Relaxed crystal structures

In2AsSe (P4/mmm), relaxed in r2SCAN:
{"group": "P4/mmm", "cell": {"a": 4.076, "c": 5.715}, "sites": [["In", "1a", 0, 0, 0], ["In", "1d", 0.5, 0.5, 0.5], ["As", "1b", 0, 0, 0.5], ["Se", "1c", 0.5, 0.5, 0]]}

In2AsTe (P4/mmm), relaxed in r2SCAN:
{"group": "P4/mmm", "cell": {"a": 4.219, "c": 5.943}, "sites": [["In", "1a", 0, 0, 0], ["In", "1d", 0.5, 0.5, 0.5], ["As", "1b", 0, 0, 0.5], ["Te", "1c", 0.5, 0.5, 0]]}

In2AsS (P4/mmm), relaxed in r2SCAN:
{"group": "P4/mmm", "cell": {"a": 3.999, "c": 5.595}, "sites": [["In", "1a", 0, 0, 0], ["In", "1d", 0.5, 0.5, 0.5], ["As", "1b", 0, 0, 0.5], ["S", "1c", 0.5, 0.5, 0]]}

Ga2AsSe (P4/mmm), relaxed in r2SCAN:
{"group": "P4/mmm", "cell": {"a": 3.823, "c": 5.333}, "sites": [["Ga", "1a", 0, 0, 0], ["Ga", "1d", 0.5, 0.5, 0.5], ["As", "1b", 0, 0, 0.5], ["Se", "1c", 0.5, 0.5, 0]]}

In2SbSe (P4/mmm), relaxed in r2SCAN:
{"group": "P4/mmm", "cell": {"a": 4.233, "c": 5.917}, "sites": [["In", "1a", 0, 0, 0], ["In", "1d", 0.5, 0.5, 0.5], ["Sb", "1b", 0, 0, 0.5], ["Se", "1c", 0.5, 0.5, 0]]}
